Relaxed structures: Cmmm BiTi8O7(010) on P63/mmc BaAgP(11-20)

3 cells of BiTi8O7(010) on 1 of BaAgP(11-20), with [100] along [1-100]; the film is strained by −0.4% and −1.9% in the plane and +0.9% along its normal. The learned potential PET-MAD placed the film on the substrate, for up to three pairs of terminations. DFT then relaxed up to 6 Å on each side of the interface, with the rest of the substrate held and the rest of the film rigid, and the same atoms of each slab alone.

The interface (20 Ag, 20 Ba, 6 Bi, 42 O, 20 P and 48 Ti atoms), relaxed in r2SCAN+rVV10:
156
Lattice="7.7661 0 0 0 8.8647 0 0 0 51.2" pbc="T T F"
Ba 3.886 0.001 6.824
Ba 3.882 4.432 6.825
P 6.258 2.217 6.86
P 1.51 6.65 6.863
Ag 0.922 2.215 7.12
Ag 6.843 6.64 7.121
P 2.619 2.22 9.027
P 5.149 6.652 9.026
Ag 5.209 2.216 9.139
Ba 7.764 4.43 9.139
Ag 2.56 6.647 9.142
Ba 0 8.863 9.133
Ba 3.883 0 11.349
Ag 1.294 2.216 11.349
P 6.472 2.216 11.349
Ba 3.883 4.432 11.349
P 1.294 6.649 11.349
Ag 6.472 6.649 11.349
Ba 0 0 13.591
P 2.589 2.216 13.591
Ag 5.177 2.216 13.591
Ba 0 4.432 13.591
Ag 2.589 6.649 13.591
P 5.177 6.649 13.591
Ba 3.883 0 15.833
Ag 1.294 2.216 15.833
P 6.472 2.216 15.833
Ba 3.883 4.432 15.833
P 1.294 6.649 15.833
Ag 6.472 6.649 15.833
Ba 0 0 18.075
P 2.589 2.216 18.075
Ag 5.177 2.216 18.075
Ba 0 4.432 18.075
Ag 2.589 6.649 18.075
P 5.177 6.649 18.075
Ba 3.883 0 20.317
Ag 1.294 2.216 20.317
P 6.472 2.216 20.317
Ba 3.883 4.432 20.317
P 1.294 6.649 20.317
Ag 6.472 6.649 20.317
P 2.607 2.248 22.54
P 5.161 6.615 22.54
Ba 0.001 0 22.558
Ag 5.196 2.249 22.56
Ba 0.001 4.432 22.562
Ag 2.572 6.615 22.56
Ba 3.885 -0.001 24.677
Ag 1.367 2.235 24.805
P 6.589 2.275 24.782
Ba 3.885 4.432 24.846
P 1.182 6.589 24.783
Ag 6.404 6.628 24.806
Ag 5.108 2.145 26.76
Ag 2.664 6.719 26.761
Ba 0.004 0 26.932
P 2.716 1.998 26.994
P 5.056 6.867 26.995
Ba 0.004 4.43 27.206
O 6.422 0.092 29.141
O 1.351 8.767 29.142
O 6.361 2.955 29.161
O 1.266 3.131 29.218
O 6.508 5.726 29.216
O 1.414 5.902 29.162
Ti 2.392 1.514 29.654
Ti 5.383 7.343 29.651
O 3.887 8.861 29.928
Ti 5.312 1.471 29.962
O 3.867 2.972 30.01
Ti 2.436 4.44 30.042
Ti 5.338 4.418 30.042
O 3.908 5.886 30.01
Ti 2.462 7.386 29.962
Ti 0.003 8.86 30.546
Ti 7.745 2.92 30.565
Ti 0.029 5.938 30.564
Ti 3.869 2.917 32.037
Ti 3.909 5.941 32.037
Ti 3.89 8.861 31.975
O 0.005 8.861 32.538
Ti 1.442 1.464 32.616
Ti 6.321 1.466 32.63
O 0 2.953 32.554
Ti 1.446 4.429 32.628
Ti 6.329 4.428 32.63
O 0.009 5.905 32.553
Ti 1.454 7.392 32.627
Ti 6.333 7.393 32.619
O 2.537 2.947 33.487
O 5.224 2.958 33.485
O 2.551 5.9 33.484
O 5.237 5.91 33.489
O 2.559 8.864 33.465
O 5.216 8.859 33.468
Ti 5.258 0.038 35.499
Bi 0.005 1.475 35.494
O 3.888 1.473 35.497
Ti 2.526 2.905 35.494
Ti 5.258 2.993 35.499
Bi 0.005 4.43 35.494
O 3.888 4.428 35.497
Ti 2.526 5.859 35.494
Ti 5.258 5.948 35.499
Bi 0.005 7.385 35.494
O 3.888 7.383 35.497
Ti 2.526 8.814 35.494
O 2.51 0.002 37.509
O 5.25 2.943 37.509
O 2.51 2.957 37.509
O 2.51 5.912 37.509
O 5.25 5.898 37.509
O 5.25 8.853 37.509
Ti 1.442 1.467 38.402
Ti 6.322 1.477 38.398
Ti 1.442 4.422 38.402
Ti 6.322 4.432 38.398
Ti 1.442 7.377 38.402
Ti 6.322 7.387 38.398
O 0 2.948 38.506
O 0 5.903 38.506
O 0 8.858 38.506
Ti 3.883 2.947 38.947
Ti 3.883 5.902 38.947
Ti 3.883 8.857 38.947
Ti 7.764 2.95 40.493
Ti 7.764 5.905 40.493
Ti 7.764 8.86 40.493
Ti 2.453 1.471 41.029
Ti 5.311 1.472 41.024
O 3.881 2.948 40.952
Ti 2.453 4.426 41.029
Ti 5.311 4.427 41.024
O 3.881 5.903 40.952
Ti 2.453 7.381 41.029
Ti 5.311 7.382 41.024
O 3.881 8.858 40.952
O 1.373 2.947 41.928
O 6.387 2.952 41.926
O 1.373 5.902 41.928
O 6.387 5.907 41.926
O 1.373 8.857 41.928
O 6.387 8.861 41.926
Ti 1.375 2.94 43.822
Ti 6.38 2.945 43.818
Ti 1.375 5.895 43.822
Ti 6.38 5.9 43.818
Ti 1.375 8.85 43.822
Ti 6.38 8.855 43.818
O 7.757 1.468 44.114
O 7.757 4.423 44.114
O 7.757 7.378 44.114
Bi 3.878 1.466 44.392
Bi 3.878 4.421 44.392
Bi 3.878 7.376 44.392

The strained slab of Cmmm BiTi8O7(010) alone (6 Bi, 42 O and 48 Ti atoms), relaxed in r2SCAN+rVV10:
96
Lattice="7.7661 0 0 0 8.8647 0 0 0 28.8" pbc="T T F"
O 1.429 2.942 6.823
O 6.354 2.942 6.823
O 1.429 5.896 6.823
O 6.354 5.897 6.823
O 1.429 8.851 6.823
O 6.354 8.852 6.823
Ti 2.421 1.464 7.609
Ti 5.362 1.464 7.609
O 3.892 2.942 7.582
Ti 2.421 4.419 7.609
Ti 5.362 4.419 7.609
O 3.892 5.897 7.582
Ti 2.421 7.374 7.609
Ti 5.362 7.374 7.609
O 3.892 8.852 7.582
Ti 0.009 2.942 8.097
Ti 0.009 5.897 8.097
Ti 0.009 8.852 8.097
Ti 3.893 2.942 9.645
Ti 3.893 5.897 9.645
Ti 3.893 8.852 9.645
O 0.009 2.943 10.107
O 0.009 5.897 10.107
O 0.009 8.852 10.107
Ti 1.439 1.464 10.231
Ti 6.345 1.467 10.234
Ti 1.439 4.419 10.231
Ti 6.345 4.421 10.234
Ti 1.439 7.374 10.231
Ti 6.345 7.376 10.234
O 2.541 2.94 11.095
O 5.243 2.946 11.097
O 2.541 5.895 11.095
O 5.243 5.901 11.097
O 2.541 8.85 11.096
O 5.243 8.856 11.097
Ti 5.263 0.033 13.113
Bi 0.011 1.47 13.108
O 3.893 1.468 13.111
Ti 2.532 2.9 13.108
Ti 5.263 2.988 13.113
Bi 0.011 4.425 13.108
O 3.893 4.423 13.111
Ti 2.532 5.854 13.108
Ti 5.263 5.943 13.113
Bi 0.011 7.38 13.108
O 3.893 7.378 13.111
Ti 2.532 8.809 13.108
O 5.255 2.938 15.123
O 2.516 2.952 15.123
O 2.516 5.907 15.123
O 5.255 5.893 15.123
O 5.255 8.848 15.123
O 2.516 8.861 15.123
Ti 1.447 1.462 16.016
Ti 6.328 1.472 16.012
Ti 1.447 4.417 16.016
Ti 6.328 4.427 16.012
Ti 1.447 7.372 16.016
Ti 6.328 7.382 16.012
O 0.006 2.943 16.12
O 0.006 5.898 16.12
O 0.006 8.853 16.12
Ti 3.889 2.942 16.561
Ti 3.889 5.897 16.561
Ti 3.889 8.852 16.561
Ti 0.004 2.945 18.108
Ti 0.004 5.9 18.108
Ti 0.004 8.855 18.108
Ti 2.459 1.466 18.643
Ti 5.317 1.467 18.638
O 3.886 2.943 18.566
Ti 2.459 4.421 18.643
Ti 5.317 4.422 18.638
O 3.886 5.898 18.566
Ti 2.459 7.376 18.643
Ti 5.317 7.377 18.638
O 3.886 8.853 18.566
O 1.378 2.942 19.542
O 6.393 2.947 19.54
O 1.378 5.897 19.542
O 6.393 5.902 19.54
O 1.378 8.852 19.542
O 6.393 8.857 19.54
Ti 1.381 2.935 21.436
Ti 6.386 2.94 21.432
Ti 1.381 5.89 21.436
Ti 6.386 5.895 21.432
Ti 1.381 8.845 21.436
Ti 6.386 8.85 21.432
O 7.763 1.463 21.728
O 7.763 4.418 21.728
O 7.763 7.373 21.728
Bi 3.883 1.461 22.006
Bi 3.883 4.416 22.006
Bi 3.883 7.371 22.006

The interface (20 Ag, 20 Ba, 6 Bi, 42 O, 20 P and 48 Ti atoms), relaxed in r2SCAN+rVV10:
156
Lattice="7.7661 0 0 0 8.8647 0 0 0 51.2" pbc="T T F"
Ba 3.886 0.001 6.762
P 6.258 2.217 6.797
Ba 3.882 4.432 6.762
P 1.51 6.65 6.8
Ag 0.922 2.215 7.057
Ag 6.843 6.64 7.058
P 2.619 2.22 8.964
P 5.149 6.652 8.963
Ag 5.209 2.216 9.076
Ba 7.764 4.43 9.076
Ag 2.56 6.647 9.079
Ba 0 8.863 9.07
Ba 3.883 0 11.286
Ag 1.294 2.216 11.286
P 6.472 2.216 11.286
Ba 3.883 4.432 11.286
P 1.294 6.649 11.286
Ag 6.472 6.649 11.286
Ba 0 0 13.528
P 2.589 2.216 13.528
Ag 5.177 2.216 13.528
Ba 0 4.432 13.528
Ag 2.589 6.649 13.528
P 5.177 6.649 13.528
Ba 3.883 0 15.77
Ag 1.294 2.216 15.77
P 6.472 2.216 15.77
Ba 3.883 4.432 15.77
P 1.294 6.649 15.77
Ag 6.472 6.649 15.77
Ba 0 0 18.012
P 2.589 2.216 18.012
Ag 5.177 2.216 18.012
Ba 0 4.432 18.012
Ag 2.589 6.649 18.012
P 5.177 6.649 18.012
Ba 3.883 0 20.254
Ag 1.294 2.216 20.254
P 6.472 2.216 20.254
Ba 3.883 4.432 20.254
P 1.294 6.649 20.254
Ag 6.472 6.649 20.254
Ba 0.012 -0.001 22.46
P 2.626 2.216 22.473
Ag 5.172 2.215 22.492
Ba 0.012 4.431 22.46
Ag 2.609 6.648 22.503
P 5.166 6.648 22.511
Ag 1.37 2.213 24.638
P 6.502 2.214 24.653
P 1.322 6.646 24.708
Ag 6.449 6.646 24.708
Ba 3.926 4.446 24.878
Ba 3.927 8.847 24.883
Ba 0.048 0.002 26.684
Ba 0.049 4.423 26.685
P 2.568 2.216 26.951
Ag 5.262 2.217 26.983
Ag 2.573 6.641 27.1
P 5.147 6.641 27.245
Ti 2.389 2.195 29.422
Ti 5.22 8.045 29.55
O 3.84 0.675 29.607
O 3.84 3.716 29.612
Ti 5.219 5.213 29.553
Bi 7.763 6.628 29.634
Ti 5.077 2.196 29.725
Ti 2.502 5.171 29.757
Ti 2.502 8.084 29.758
Bi 7.725 0.729 29.868
Bi 7.724 3.662 29.865
O 3.836 6.629 29.895
O 2.505 2.197 31.678
O 5.242 2.194 31.715
O 2.507 5.147 31.729
O 5.25 5.138 31.682
O 2.507 8.111 31.73
O 5.25 8.116 31.682
Ti 6.315 6.628 32.535
Ti 1.421 0.731 32.564
Ti 6.32 0.709 32.58
Ti 1.422 3.661 32.564
Ti 6.32 3.681 32.579
Ti 1.418 6.628 32.573
O 7.745 2.196 32.714
O 7.757 5.158 32.704
O 7.757 8.098 32.705
Ti 3.85 2.196 33.114
Ti 3.889 5.156 33.121
Ti 3.889 8.101 33.121
Ti 7.756 2.196 34.683
Ti 7.756 5.15 34.683
Ti 7.756 8.105 34.683
O 3.872 2.195 35.121
O 3.872 5.15 35.121
O 3.872 8.104 35.121
Ti 2.426 0.728 35.233
Ti 5.318 0.712 35.226
Ti 2.426 3.682 35.233
Ti 5.318 3.667 35.226
Ti 2.426 6.637 35.233
Ti 5.318 6.622 35.226
O 1.358 2.191 36.122
O 6.383 2.204 36.12
O 1.358 5.146 36.122
O 6.383 5.159 36.12
O 1.358 8.101 36.122
O 6.383 8.113 36.12
Bi 3.877 0.721 38.132
O 7.759 0.719 38.135
Ti 1.363 2.239 38.137
Ti 6.398 2.151 38.132
Bi 3.877 3.676 38.132
O 7.759 3.674 38.135
Ti 6.398 5.105 38.132
Ti 1.363 5.194 38.137
Bi 3.877 6.631 38.132
O 7.759 6.629 38.135
Ti 1.363 8.149 38.137
Ti 6.398 8.06 38.132
O 1.385 2.202 40.142
O 6.356 2.196 40.139
O 1.385 5.157 40.142
O 6.356 5.151 40.139
O 1.385 8.112 40.142
O 6.356 8.106 40.139
Ti 2.444 0.726 41.059
Ti 5.302 0.72 41.063
Ti 2.444 3.681 41.059
Ti 5.302 3.675 41.063
Ti 2.444 6.636 41.059
Ti 5.302 6.63 41.063
O 3.873 2.2 41.173
O 3.873 5.155 41.173
O 3.873 8.11 41.173
Ti 7.754 2.198 41.526
Ti 7.754 5.153 41.526
Ti 7.754 8.108 41.526
Ti 3.871 2.204 43.212
Ti 3.871 5.159 43.212
Ti 3.871 8.114 43.212
O 7.753 2.2 43.524
O 7.753 5.155 43.524
O 7.753 8.11 43.524
Ti 1.467 0.725 43.612
Ti 6.276 0.726 43.617
Ti 1.467 3.68 43.612
Ti 6.276 3.681 43.617
Ti 1.467 6.635 43.612
Ti 6.276 6.636 43.617
O 2.398 2.203 44.446
O 5.343 2.204 44.45
O 2.398 5.158 44.446
O 5.343 5.159 44.45
O 2.398 8.113 44.446
O 5.343 8.114 44.45

The strained slab of Cmmm BiTi8O7(010) alone (6 Bi, 42 O and 48 Ti atoms), relaxed in r2SCAN+rVV10:
96
Lattice="7.7661 0 0 0 8.8647 0 0 0 28.8" pbc="T T F"
Bi 0.002 6.625 6.447
Bi 0.002 0.662 7.342
O 3.886 0.723 7.333
Bi 0.002 3.725 7.343
O 3.886 3.664 7.333
O 3.884 6.625 7.255
Ti 2.502 2.193 7.574
Ti 5.267 2.193 7.573
Ti 2.495 5.157 7.569
Ti 5.278 5.161 7.569
Ti 2.495 8.093 7.569
Ti 5.277 8.091 7.569
O 2.553 2.194 9.5
O 5.219 2.192 9.5
O 2.551 5.155 9.489
O 5.22 5.152 9.489
O 2.551 8.099 9.488
O 5.22 8.096 9.489
Ti 1.425 0.711 10.333
Ti 6.346 0.711 10.334
Ti 1.426 3.676 10.334
Ti 6.347 3.675 10.334
O 0.003 2.193 10.425
O 0.004 5.186 10.412
Ti 1.455 6.626 10.36
Ti 6.317 6.625 10.36
O 0.003 8.065 10.412
Ti 3.885 2.194 10.929
Ti 3.885 5.147 10.93
Ti 3.885 8.104 10.929
Ti 0.005 2.193 12.462
Ti 0.005 5.148 12.462
Ti 0.005 8.103 12.462
O 3.887 2.192 12.9
O 3.887 5.147 12.9
O 3.887 8.102 12.9
Ti 2.441 0.725 13.012
Ti 5.333 0.71 13.005
Ti 2.441 3.68 13.012
Ti 5.333 3.665 13.005
Ti 2.441 6.635 13.012
Ti 5.333 6.62 13.005
O 1.373 2.189 13.901
O 6.398 2.201 13.899
O 1.373 5.144 13.901
O 6.398 5.156 13.899
O 1.373 8.099 13.901
O 6.398 8.111 13.899
O 0.008 0.717 15.914
Bi 3.892 0.719 15.911
Ti 6.413 2.148 15.911
Ti 1.378 2.237 15.916
O 0.008 3.672 15.914
Bi 3.892 3.674 15.911
Ti 6.413 5.103 15.911
Ti 1.378 5.192 15.916
O 0.008 6.627 15.914
Bi 3.892 6.629 15.911
Ti 1.378 8.147 15.916
Ti 6.413 8.058 15.911
O 1.4 2.2 17.921
O 6.371 2.194 17.918
O 6.371 5.149 17.918
O 1.4 5.155 17.921
O 1.4 8.11 17.921
O 6.371 8.104 17.918
Ti 2.459 0.724 18.837
Ti 5.316 0.718 18.842
Ti 2.459 3.679 18.837
Ti 5.316 3.673 18.842
Ti 2.459 6.633 18.837
Ti 5.316 6.628 18.842
O 3.888 2.197 18.951
O 3.888 5.152 18.951
O 3.888 8.107 18.951
Ti 0.003 2.196 19.305
Ti 0.003 5.151 19.305
Ti 0.003 8.106 19.305
Ti 3.886 2.202 20.991
Ti 3.886 5.157 20.991
Ti 3.886 8.111 20.991
O 0.002 2.198 21.303
O 0.002 5.153 21.303
O 0.002 8.108 21.303
Ti 1.482 0.723 21.391
Ti 6.29 0.724 21.396
Ti 1.482 3.678 21.391
Ti 6.29 3.679 21.396
Ti 1.482 6.633 21.391
Ti 6.29 6.634 21.396
O 2.413 2.2 22.225
O 5.358 2.202 22.228
O 2.413 5.155 22.225
O 5.358 5.156 22.228
O 2.413 8.11 22.225
O 5.358 8.111 22.228
